Relaxed structures: Ge/In0.1875Ga0.8125P0.625Sb0.375 on Al0.9375Ga0.0625As(110)

Each layer is strained to the substrate's lattice, and an alloy is one quasirandom cell.

Bulk In0.1875Ga0.8125P0.625Sb0.375, strained in its (110) plane (13 Ga, 3 In, 10 P and 6 Sb atoms), relaxed in r2SCAN+rVV10:
32
Lattice="8.0115 0 0 0 11.33 0 0 0 8.2576" pbc="T T T"
In 0 0.316 1.032
Ga 4.019 0.25 1.048
Sb 2.092 4.126 1.05
P 5.906 4.088 1.069
Sb 2.071 9.887 1.118
Sb 5.95 9.882 1.07
Ga 4.17 5.626 1.197
In 7.848 5.657 1.171
P 4.047 1.458 3.141
P 7.977 1.65 3.147
Ga 5.96 2.867 3.113
Ga 2.041 8.234 3.147
Ga 2.051 2.747 3.245
P 4.059 6.943 3.161
P 7.967 7.052 3.263
Ga 5.968 8.397 3.266
Ga 4.018 5.494 5.04
Ga 8.003 5.483 5.044
Ga 4.136 0.13 5.122
In 7.867 0.129 5.138
P 2.025 4.187 5.098
P 5.989 4.18 5.108
Sb 2.093 9.905 5.124
P 5.894 9.925 5.088
Ga 2.057 2.812 7.04
Ga 5.948 8.66 7.034
Sb 7.957 7.073 7.095
P 4.046 1.455 7.159
P 7.979 1.664 7.156
Ga 5.956 2.92 7.188
Sb 4.068 6.934 7.208
Ga 2.057 8.487 7.241

A superlattice of the two layers (26 Ga, 64 Ge, 6 In, 20 P and 12 Sb atoms), relaxed in r2SCAN:
128
Lattice="8.0115 0 0 0 11.33 0 0 0 32.482" pbc="T T T"
Ge 4.014 0.135 0.888
Ge 8.007 0.144 0.945
Ge 2.014 4.22 0.931
Ge 6.013 10.046 0.881
Ge 2.002 10.056 0.95
Ge 6.001 4.208 0.96
Ge 4.018 5.606 1.107
Ge 8.001 5.601 1.079
Ge 4.003 1.508 2.941
Ge 0.005 7.186 2.948
Ge 6.015 8.618 2.898
Ge 0.005 1.506 2.98
Ge 2.003 2.909 2.978
Ge 6.011 2.892 3.001
Ge 4.006 7.201 2.96
Ge 2.002 8.63 2.951
Ge 4.006 0.065 4.932
Ge 2.007 4.358 4.949
Ge 6.011 9.985 4.937
Ge 0.003 0.065 4.954
Ge 6.008 4.355 4.965
Ge 0.001 5.774 4.955
Ge 4.009 5.779 4.962
Ge 2.004 9.985 4.982
Ge 4.009 1.505 6.932
Ge 8.011 1.513 6.935
Ge 2.007 2.926 6.938
Ge 6.008 8.582 6.946
Ge 6.007 2.931 6.965
Ge 4.01 7.166 6.973
Ge 8.01 7.17 6.961
Ge 2.006 8.574 6.975
Ge 0.001 0.093 8.932
Ge 4.007 0.092 8.948
Ge 2.004 4.333 8.943
Ge 0.001 5.747 8.948
Ge 6.011 10.008 8.936
Ge 6.01 4.331 8.985
Ge 4.007 5.748 8.967
Ge 2.002 10.009 8.954
Ge 0.006 1.492 10.938
Ge 2.001 2.915 10.936
Ge 0.003 7.163 10.941
Ge 6.014 8.584 10.932
Ge 4.003 1.506 10.961
Ge 6.014 2.902 10.988
Ge 4.003 7.184 10.953
Ge 1.998 8.597 10.954
Ge 8.003 0.095 12.946
Ge 2.018 4.346 12.919
Ge 4.012 5.75 12.934
Ge 8.009 5.737 12.932
Ge 5.999 10.026 12.912
Ge 4.014 0.102 12.976
Ge 5.996 4.341 12.982
Ge 2.014 10.018 12.953
Ge 2.032 2.838 14.839
Ge 2.043 8.473 14.847
Ge 5.984 8.524 14.825
Ge 7.99 1.543 14.913
Ge 7.995 7.165 14.896
Ge 4.013 1.427 15.048
Ge 5.965 2.923 15.003
Ge 4.042 7.06 14.986
Ga 4.154 5.691 17.038
In 7.855 5.736 17.043
In 0.01 0.175 17.08
P 5.916 4.127 17.071
Sb 2.077 4.155 17.089
Sb 2.07 9.732 17.122
Sb 5.949 9.753 17.143
Ga 4.006 0.124 17.152
Ga 5.96 2.808 19.095
P 4.06 6.817 19.149
Ga 2.038 8.082 19.144
P 4.051 1.38 19.183
P 7.971 1.57 19.151
Ga 2.049 2.67 19.236
P 7.959 6.93 19.272
Ga 5.963 8.263 19.313
Ga 4.016 5.383 21.03
Ga 8 5.371 21.048
In 7.867 0.052 21.149
P 2.022 4.083 21.109
P 5.988 4.076 21.114
Sb 2.092 9.824 21.075
P 5.893 9.848 21.091
Ga 4.133 0.054 21.155
Ga 5.949 8.578 23.031
Ga 2.052 2.714 23.052
Sb 7.956 6.987 23.085
P 4.041 1.363 23.183
P 7.979 1.562 23.18
Ga 5.957 2.816 23.189
Sb 4.064 6.853 23.182
Ga 2.052 8.411 23.204
In 0 0.219 25.316
Ga 4.019 0.158 25.314
Sb 2.088 4.045 25.309
P 5.907 4.007 25.303
Sb 5.948 9.789 25.332
Ga 4.168 5.54 25.428
In 7.846 5.577 25.424
Sb 2.072 9.792 25.358
Ga 5.958 2.798 27.346
P 4.048 1.379 27.387
P 7.973 1.577 27.419
P 4.063 6.842 27.4
Ga 2.046 8.131 27.38
Ga 2.051 2.67 27.506
P 7.965 6.969 27.52
Ga 5.964 8.309 27.526
Ga 4.128 0.03 29.346
P 5.999 4.096 29.336
Ga 4.011 5.411 29.295
Ga 8.008 5.407 29.301
In 7.88 0.031 29.389
P 2.015 4.095 29.375
Sb 2.091 9.798 29.354
P 5.902 9.824 29.354
P 4.035 1.42 31.335
Ga 2.031 2.803 31.394
Ga 5.996 2.831 31.399
Sb 4.025 6.982 31.395
Sb 7.977 7.002 31.377
Ga 5.985 8.658 31.382
P 8.002 1.498 31.475
Ga 2.006 8.534 31.581
